Hg3BiClI2 (Pm)

Hg3BiClI2 was modelled from Cd3SbClI2 (Pm; itself a constructed crystal) by replacing Sb by Bi, then replacing Cd by Hg.

Method
Structure relaxed by r2SCAN in our DFT code. Relaxed separately: PBEsol (VASP), r2SCAN+D4+SOC (our DFT code) and LDA+SOC (our DFT code).

Computing times, on virtual CPUs of a shared AMD EPYC server
Method | k-points | One run
r2SCAN (our DFT code) | 3×5×3 | 60 s on 1 CPU
r2SCAN (VASP) | 3×5×3 | not given
PBEsol (VASP) | 3×5×3 | not given
LDA+SOC (our DFT code) | 3×5×3 | 83 s on 1 CPU
LMBJ (VASP) | 3×5×3 | not given
r2SCAN+D4+SOC (our DFT code) | 3×5×3 | 98 s on 2 CPUs
B1WC (VASP) | 2×4×2 | not given
HSE06 (our DFT code) | 2×4×2 | 98 s on 1 CPU
One run is the wall time to compute the 7-atom cell from scratch, at fixed geometry with those k-points, plus any analysis of its bands, orbitals and charges, which differs between methods. Semilocal runs correct the energies, forces and stresses of B1WC (VASP) and HSE06 (our DFT code) for a coarse k-mesh, and a single run's time leaves them out.

The formation energy's elemental references include the I2 molecule.

Structure
The crystal is monoclinic (Pm). Its primitive cell in extended XYZ format, in Å:
7
Lattice="7.0406 0 0.688 0 5.0066 0 0.6801 0 7.584" pbc="T T T"
Cl 0.817 2.503 0.771
Hg 7.278 0 7.7
Hg 6.082 0 4.18
Hg 3.331 2.503 1.25
Bi 4.509 0 1.9
I 1.654 0 4.614
I 5.045 2.503 5.804

Properties
Method | Formation energy (eV/atom) | Volume per atom (Å³) | Highest TO phonon at Γ (cm⁻¹)
r2SCAN | −0.381 | 37.86 | 193
PBEsol | −0.316 | 36.48 | 199
r2SCAN+D4+SOC | −0.402 | 36.73 | n/a
LDA+SOC | −0.384 | 34.11 | 213

It has no band gap in r2SCAN. The machine-learned potential MACE-MPA-0 has no result, as it relaxes the parent to another structure.

Stability
At 0 K, r2SCAN finds it unstable, with imaginary vibration at the zone centre (down to 37i cm⁻¹).